Relaxed structures: Li3LuBr6

One point defect at a time was put into Li3LuBr6: Lu vacancy; O interstitial. The perfect cell has 50 atoms. Its lattice was held, and the atoms relaxed.

Li3LuBr6 (C2), relaxed in r2SCAN:
{"group": "C2", "cell": {"a": 6.854, "b": 11.796, "c": 6.844, "beta": 109.62}, "sites": [["Br", "4c", 0.2357, 0.506, 0.2492], ["Br", "4c", 0.2484, 0.8399, 0.2338], ["Br", "4c", 0.2489, 0.1655, 0.238], ["Li", "2a", 0, 0.0024, 0], ["Li", "2a", 0, 0.3428, 0], ["Li", "2b", 0, 0.5116, 0.5], ["Lu", "2a", 0, 0.6726, 0]]}

Li3LuBr6 (C2), relaxed in PBEsol:
{"group": "C2", "cell": {"a": 6.754, "b": 11.635, "c": 6.76, "beta": 109.54}, "sites": [["Br", "4c", 0.2383, 0.5052, 0.2504], ["Br", "4c", 0.2473, 0.166, 0.24], ["Br", "4c", 0.2498, 0.8405, 0.236], ["Li", "2a", 0, 0.0025, 0], ["Li", "2a", 0, 0.3426, 0], ["Li", "2b", 0, 0.5114, 0.5], ["Lu", "2a", 0, 0.6724, 0]]}

A neutral Lu vacancy in Li3LuBr6 (C2), 50-atom cell, spin-polarized, relaxed in r2SCAN:
{"group": "C2", "cell": {"a": 20.52, "b": 11.796, "c": 11.195, "beta": 105.91}, "sites": [["Br", "4c", 0.0008, 0.9355, 0.749], ["Br", "4c", 0.006, 0.6012, 0.247], ["Br", "4c", 0.0143, 0.2439, 0.3224], ["Br", "4c", 0.0906, 0.1245, 0.5006], ["Br", "4c", 0.0988, 0.7822, 0.5413], ["Br", "4c", 0.0996, 0.1107, 0.0435], ["Br", "4c", 0.1027, 0.7662, 0.0549], ["Br", "4c", 0.1031, 0.4403, 0.0633], ["Br", "4c", 0.1058, 0.4561, 0.5527], ["Br", "4c", 0.1949, 0.2651, 0.8495], ["Br", "4c", 0.1967, 0.938, 0.333], ["Br", "4c", 0.2015, 0.2655, 0.339], ["Br", "4c", 0.2016, 0.6136, 0.3536], ["Br", "4c", 0.2022, 0.9414, 0.86], ["Br", "4c", 0.2045, 0.6087, 0.8561], ["Li", "2a", 0, 0.6076, 0], ["Li", "2b", 0, 0.572, 0.5], ["Li", "2b", 0, 0.9332, 0.5], ["Li", "4c", 0.0967, 0.1009, 0.8119], ["Li", "4c", 0.1066, 0.0922, 0.2795], ["Li", "4c", 0.1126, 0.4477, 0.333], ["Li", "4c", 0.1906, 0.6105, 0.6064], ["Li", "4c", 0.2002, 0.6058, 0.1042], ["Li", "4c", 0.2024, 0.9407, 0.1016], ["Lu", "4c", 0.0995, 0.7713, 0.2984], ["Lu", "4c", 0.1996, 0.2762, 0.0961]]}

A neutral Lu vacancy in Li3LuBr6 (C2), 50-atom cell, spin-polarized, relaxed in PBEsol:
{"group": "C2", "cell": {"a": 20.252, "b": 11.635, "c": 11.039, "beta": 105.76}, "sites": [["Br", "4c", 0.0013, 0.7355, 0.2513], ["Br", "4c", 0.0051, 0.4004, 0.747], ["Br", "4c", 0.0147, 0.0427, 0.8325], ["Br", "4c", 0.0921, 0.9137, 0.0047], ["Br", "4c", 0.0988, 0.9104, 0.5391], ["Br", "4c", 0.0989, 0.582, 0.0432], ["Br", "4c", 0.1025, 0.2413, 0.5656], ["Br", "4c", 0.1028, 0.5664, 0.5529], ["Br", "4c", 0.105, 0.2574, 0.0544], ["Br", "4c", 0.1957, 0.0676, 0.3477], ["Br", "4c", 0.1977, 0.7381, 0.8325], ["Br", "4c", 0.1999, 0.0634, 0.8403], ["Br", "4c", 0.2015, 0.7423, 0.3563], ["Br", "4c", 0.2024, 0.4124, 0.8549], ["Br", "4c", 0.2042, 0.4076, 0.3566], ["Li", "2a", 0, 0.3809, 0], ["Li", "2a", 0, 0.7354, 0], ["Li", "2b", 0, 0.4089, 0.5], ["Li", "4c", 0.0959, 0.9076, 0.302], ["Li", "4c", 0.1045, 0.8908, 0.7763], ["Li", "4c", 0.1111, 0.2473, 0.8315], ["Li", "4c", 0.1934, 0.4091, 0.1054], ["Li", "4c", 0.2, 0.743, 0.5972], ["Li", "4c", 0.2008, 0.406, 0.6046], ["Lu", "4c", 0.0997, 0.571, 0.7984], ["Lu", "4c", 0.1996, 0.0762, 0.5958]]}

A neutral O interstitial in Li3LuBr6 (C2), 50-atom cell, relaxed in r2SCAN:
51
Lattice="9.1524 0 -6.4461 0 -11.7963 0 -7.9814 5.8982 -6.447" pbc="T T T"
Li 1.148 -1.878 -12.863
Br 2.145 -3.869 -11.352
Br 2.162 0.079 -11.258
Br 2.204 4.021 -11.329
Li 3.438 -5.734 -10.002
Li -0.046 0.138 -9.646
Br 4.508 -7.81 -7.954
Br 1.224 -5.831 -8.038
Br 4.543 -3.967 -8.026
Br -2.231 0.074 -7.997
Br 4.623 0.054 -8.025
Br 1.058 1.944 -7.961
Br -5.742 -1.892 -7.913
Br 1.078 -1.896 -7.93
Br -5.725 1.969 -7.925
Br -2.348 -4.025 -7.822
Br -2.396 4.08 -7.753
Li 2.29 -7.772 -6.466
Li -0.924 -5.889 -6.459
Lu 2.31 -3.862 -6.468
Li 9.032 -11.753 -6.444
Lu 5.668 -9.767 -6.43
Li 5.632 -5.891 -6.42
Lu -4.668 -3.926 -6.36
Lu 9.129 -3.859 -6.435
Li -1.186 -1.881 -6.397
Li 5.69 -1.865 -6.435
Li -4.601 0.02 -6.394
Li 2.249 0.02 -6.424
Lu -1.183 2.031 -6.377
Li -4.664 4.38 -6.24
O -4.428 -5.729 -5.144
Br 3.416 -9.858 -4.883
Br 0.123 -7.847 -4.899
Br 6.826 -7.78 -4.932
Br 3.366 -5.829 -4.854
Br 6.838 -3.965 -4.924
Br 0.12 -3.929 -4.851
Br -3.455 -1.957 -4.869
Br 3.459 -1.899 -4.934
Br 6.716 -11.727 -4.812
Br -0.142 0.04 -4.806
Br -3.44 1.944 -4.833
Br -2.808 -5.814 -4.251
Li 4.512 -11.667 -3.18
Li -2.35 0.13 -3.199
Li 1.296 -5.759 -3.147
Br 2.249 -11.69 -1.631
Br -1.002 -5.867 -1.6
Br -1.231 -9.85 -1.535
Br -1.219 -1.91 -1.502

A neutral O interstitial in Li3LuBr6 (C2), 50-atom cell, relaxed in PBEsol:
51
Lattice="9.0174 0 -6.3676 0 -11.6349 0 -7.8677 5.8175 -6.3743" pbc="T T T"
Li 1.156 -1.867 -12.658
Lu 1.111 1.989 -12.71
Br 2.139 -3.841 -11.173
Br 2.162 3.965 -11.169
Br 2.141 0.075 -11.071
Li 3.458 -5.726 -9.762
Li -0.061 0.134 -9.539
Br 1.226 -5.772 -7.983
Br 4.474 -7.684 -7.887
Br -5.62 -5.745 -7.945
Br -2.325 -3.865 -7.873
Br 4.485 -3.915 -7.924
Br 4.532 0.039 -7.93
Br -2.229 0.096 -7.943
Br -5.662 1.913 -7.851
Br 1.059 1.919 -7.886
Br -5.675 -1.926 -7.784
Br 1.024 -1.893 -7.815
Br -2.383 4.017 -7.741
Li -0.94 -5.812 -6.619
Li 8.95 -11.598 -6.357
Li 2.263 -7.686 -6.386
Lu 2.269 -3.838 -6.376
Li -1.242 -1.799 -6.374
Li 2.196 0.015 -6.351
Lu 5.593 -9.644 -6.349
Li 5.612 -5.821 -6.343
Li 5.606 -1.84 -6.345
Li -4.585 0.025 -6.337
Lu -1.172 2.014 -6.322
Lu -4.527 -3.938 -6.205
Li -4.552 4.237 -6.08
O -4.342 -5.738 -4.96
Br 0.094 -7.703 -4.871
Br 3.33 -9.714 -4.838
Br 6.728 -7.693 -4.827
Br 3.304 -5.78 -4.778
Br 6.702 -3.9 -4.83
Br 3.363 -1.884 -4.848
Br -3.436 -1.795 -4.839
Br -0.147 0.04 -4.755
Br -3.409 1.99 -4.777
Br 6.609 -11.591 -4.739
Br 0.043 -3.93 -4.727
Br -2.566 -5.271 -4.56
Li -2.328 0.127 -3.161
Li 4.42 -11.463 -3.14
Li 1.235 -5.822 -3.042
Br -1.189 -9.731 -1.515
Br -1.039 -5.832 -1.505
Br -1.209 -1.89 -1.487
